Relaxed surfaces of Ba2CoMoO6 (Fm-3m)

Miller indices refer to the conventional cell with roughly a = 8.1 Å. A slab's termination, or an adsorbate's site, needn't be the most stable one. Unless it was free, the lattice is the bulk crystal's, which may come from another functional.

A (100) slab (12 Ba, 6 Co, 6 Mo and 36 O atoms), relaxed in r2SCAN:
60
Lattice="5.7059 0 0 0 11.435 0 0 0 27.9253" pbc="T T F"
O 2.853 2.847 8.005
O 2.853 8.565 8.005
Ba 0 2.849 8.155
Ba 0 8.566 8.155
Mo 2.853 2.856 9.819
Mo 2.853 8.574 9.819
O 1.425 1.497 9.88
O 4.281 1.497 9.88
O 1.427 4.209 9.879
O 4.279 4.209 9.879
O 1.425 7.214 9.88
O 4.281 7.214 9.88
O 1.427 9.927 9.879
O 4.279 9.927 9.879
Co 0 5.712 10.08
Co 0 11.43 10.08
O 2.853 2.848 11.812
O 2.853 8.566 11.812
Ba 2.853 0.003 11.851
Ba 2.853 5.72 11.851
Ba 0 2.852 11.967
O 0 5.707 12.034
Ba 0 8.569 11.967
O 0 11.425 12.034
O 1.362 1.348 13.957
O 4.343 1.348 13.957
Co 2.853 2.847 13.963
O 1.362 4.347 13.968
O 4.343 4.347 13.968
Mo 0 5.706 13.963
O 1.362 7.065 13.957
O 4.343 7.065 13.957
Co 2.853 8.565 13.963
O 1.362 10.064 13.968
O 4.343 10.064 13.968
Mo 0 11.423 13.963
O 0 5.705 15.891
O 0 11.422 15.891
Ba 0 2.843 15.959
Ba 0 8.56 15.959
O 2.853 2.846 16.114
Ba 2.853 5.691 16.074
O 2.853 8.564 16.114
Ba 2.853 11.409 16.074
Co 0 5.699 17.845
Co 0 11.417 17.845
O 1.427 1.485 18.047
O 4.279 1.485 18.047
O 1.425 4.198 18.045
O 4.281 4.198 18.045
O 1.427 7.202 18.047
O 4.279 7.202 18.047
O 1.425 9.915 18.045
O 4.281 9.915 18.045
Mo 2.853 2.838 18.106
Mo 2.853 8.555 18.107
Ba 0 2.845 19.77
Ba 0 8.563 19.77
O 2.853 2.847 19.92
O 2.853 8.565 19.92

A (100) slab with OH added as an adsorbate (24 Ba, 12 Co, 1 H, 12 Mo and 73 O atoms, net moment 0.3 μB), relaxed in r2SCAN with the first 72 atoms held:
122
Lattice="11.4117 0 0 0 11.435 0 0 0 27.9253" pbc="T T F"
O 2.853 2.847 6.755
O 8.559 2.847 6.755
O 2.853 8.565 6.755
O 8.559 8.565 6.755
Ba 0 2.849 6.905
Ba 5.706 2.849 6.905
Ba 0 8.566 6.905
Ba 5.706 8.566 6.905
O 1.425 1.497 8.63
O 4.281 1.497 8.63
O 7.131 1.497 8.63
O 9.986 1.497 8.63
Mo 2.853 2.856 8.569
Mo 8.559 2.856 8.569
O 1.427 4.209 8.629
O 4.279 4.209 8.629
O 7.133 4.209 8.629
O 9.985 4.209 8.629
O 1.425 7.214 8.63
O 4.281 7.214 8.63
O 7.131 7.214 8.63
O 9.986 7.214 8.63
Mo 2.853 8.574 8.569
Mo 8.559 8.574 8.569
O 1.427 9.927 8.629
O 4.279 9.927 8.629
O 7.133 9.927 8.629
O 9.985 9.927 8.629
Co 0 5.712 8.83
Co 5.706 5.712 8.83
Co 0 11.43 8.83
Co 5.706 11.43 8.83
Ba 2.853 0.003 10.601
Ba 8.559 0.003 10.601
O 2.853 2.848 10.562
O 8.559 2.848 10.562
Ba 2.853 5.72 10.601
Ba 8.559 5.72 10.601
O 2.853 8.566 10.562
O 8.559 8.566 10.562
Ba 0 2.852 10.717
Ba 5.706 2.852 10.717
Ba 0 8.569 10.717
Ba 5.706 8.569 10.717
O 0 5.707 10.784
O 5.706 5.707 10.784
O 0 11.425 10.784
O 5.706 11.425 10.784
O 1.362 1.348 12.707
O 4.343 1.348 12.707
O 7.068 1.348 12.707
O 10.049 1.348 12.707
Co 2.853 2.847 12.713
Co 8.559 2.847 12.713
O 1.362 4.347 12.718
O 4.343 4.347 12.718
O 7.068 4.347 12.718
O 10.049 4.347 12.718
Mo 0 5.706 12.713
Mo 5.706 5.706 12.713
O 1.362 7.065 12.707
O 4.343 7.065 12.707
O 7.068 7.065 12.707
O 10.049 7.065 12.707
Co 2.853 8.565 12.713
Co 8.559 8.565 12.713
O 1.362 10.064 12.718
O 4.343 10.064 12.718
O 7.068 10.064 12.718
O 10.049 10.064 12.718
Mo 0 11.423 12.713
Mo 5.706 11.423 12.713
O 0.014 5.703 14.641
O 5.683 5.706 14.617
O 5.722 11.426 14.623
O 11.395 11.424 14.629
Ba 0.009 2.839 14.712
Ba 5.718 2.844 14.71
Ba 0.001 8.568 14.712
Ba 5.713 8.559 14.712
O 2.874 2.807 14.787
O 8.54 2.821 14.788
Ba 2.861 5.693 14.828
Ba 8.567 5.7 14.812
O 2.861 8.594 14.806
O 8.528 8.594 14.801
Ba 2.858 11.413 14.799
Ba 8.556 11.417 14.819
Co 5.767 5.702 16.582
Co 0.055 11.411 16.612
Co 5.68 11.41 16.589
O 1.473 4.162 16.71
O 9.954 4.173 16.662
Co 0.003 5.695 16.668
O 1.45 7.216 16.713
O 9.927 7.239 16.68
O 1.44 1.477 16.774
O 4.298 1.469 16.768
O 7.152 1.492 16.771
O 9.98 1.49 16.786
Mo 2.856 2.829 16.837
Mo 8.596 2.812 16.836
O 4.279 4.18 16.75
O 7.119 4.205 16.757
O 4.264 7.213 16.754
O 7.101 7.202 16.76
Mo 2.847 8.56 16.833
Mo 8.587 8.592 16.841
O 1.418 9.914 16.775
O 4.277 9.924 16.774
O 7.123 9.928 16.778
O 9.965 9.918 16.792
Ba 5.727 2.861 18.492
Ba 5.715 8.543 18.497
O 2.871 2.837 18.641
O 8.566 2.902 18.639
Ba 0.039 3.016 18.607
Ba 0.033 8.349 18.604
O 2.846 8.55 18.639
O 8.53 8.518 18.644
H 10.183 5.68 18.704
O 11.151 5.679 18.724

A (100) slab with OH added as an adsorbate (24 Ba, 12 Co, 1 H, 12 Mo and 73 O atoms, net moment 1 μB), relaxed in r2SCAN with the first 72 atoms held:
122
Lattice="11.4117 0 0 0 11.435 0 0 0 27.9253" pbc="T T F"
O 2.853 2.847 6.755
O 8.559 2.847 6.755
O 2.853 8.565 6.755
O 8.559 8.565 6.755
Ba 0 2.849 6.905
Ba 5.706 2.849 6.905
Ba 0 8.566 6.905
Ba 5.706 8.566 6.905
O 1.425 1.497 8.63
O 4.281 1.497 8.63
O 7.131 1.497 8.63
O 9.986 1.497 8.63
Mo 2.853 2.856 8.569
Mo 8.559 2.856 8.569
O 1.427 4.209 8.629
O 4.279 4.209 8.629
O 7.133 4.209 8.629
O 9.985 4.209 8.629
O 1.425 7.214 8.63
O 4.281 7.214 8.63
O 7.131 7.214 8.63
O 9.986 7.214 8.63
Mo 2.853 8.574 8.569
Mo 8.559 8.574 8.569
O 1.427 9.927 8.629
O 4.279 9.927 8.629
O 7.133 9.927 8.629
O 9.985 9.927 8.629
Co 0 5.712 8.83
Co 5.706 5.712 8.83
Co 0 11.43 8.83
Co 5.706 11.43 8.83
Ba 2.853 0.003 10.601
Ba 8.559 0.003 10.601
O 2.853 2.848 10.562
O 8.559 2.848 10.562
Ba 2.853 5.72 10.601
Ba 8.559 5.72 10.601
O 2.853 8.566 10.562
O 8.559 8.566 10.562
Ba 0 2.852 10.717
Ba 5.706 2.852 10.717
Ba 0 8.569 10.717
Ba 5.706 8.569 10.717
O 0 5.707 10.784
O 5.706 5.707 10.784
O 0 11.425 10.784
O 5.706 11.425 10.784
O 1.362 1.348 12.707
O 4.343 1.348 12.707
O 7.068 1.348 12.707
O 10.049 1.348 12.707
Co 2.853 2.847 12.713
Co 8.559 2.847 12.713
O 1.362 4.347 12.718
O 4.343 4.347 12.718
O 7.068 4.347 12.718
O 10.049 4.347 12.718
Mo 0 5.706 12.713
Mo 5.706 5.706 12.713
O 1.362 7.065 12.707
O 4.343 7.065 12.707
O 7.068 7.065 12.707
O 10.049 7.065 12.707
Co 2.853 8.565 12.713
Co 8.559 8.565 12.713
O 1.362 10.064 12.718
O 4.343 10.064 12.718
O 7.068 10.064 12.718
O 10.049 10.064 12.718
Mo 0 11.423 12.713
Mo 5.706 11.423 12.713
O 5.706 5.705 14.636
O 0.01 11.421 14.648
O 5.72 11.425 14.633
Ba 5.685 2.837 14.712
Ba 0.014 2.858 14.701
O 11.408 5.704 14.65
Ba 11.389 8.549 14.706
Ba 5.716 8.557 14.711
O 2.832 2.739 14.824
Ba 2.845 5.69 14.825
Ba 8.565 5.694 14.838
O 8.591 8.655 14.83
Ba 2.852 11.425 14.768
Ba 8.536 11.399 14.777
O 8.5 2.889 14.9
O 2.94 8.54 14.908
Co 5.69 5.678 16.588
Co 5.668 11.398 16.595
Co 11.392 11.425 16.61
O 1.43 4.122 16.691
O 4.203 4.114 16.718
Co 11.371 5.699 16.7
O 1.51 7.245 16.725
O 7.216 7.287 16.724
O 9.989 7.262 16.729
O 1.364 1.439 16.812
O 4.255 1.402 16.806
O 7.104 1.568 16.768
Mo 2.806 2.786 16.835
O 9.916 4.177 16.765
O 6.93 4.387 16.847
Mo 8.579 8.61 16.834
O 4.321 9.845 16.792
O 7.157 9.988 16.796
O 10.049 9.963 16.801
O 9.937 1.469 16.851
Mo 8.631 2.747 16.871
O 4.488 6.996 16.856
Mo 2.763 8.654 16.874
O 1.474 9.94 16.863
Ba 5.665 2.849 18.52
Ba 5.733 8.532 18.529
O 2.82 2.826 18.652
O 8.435 2.948 18.652
Ba 0.044 3.096 18.665
H 1.296 5.759 18.713
Ba 11.307 8.323 18.666
O 2.986 8.439 18.651
O 8.597 8.603 18.654
O 0.333 5.711 18.795
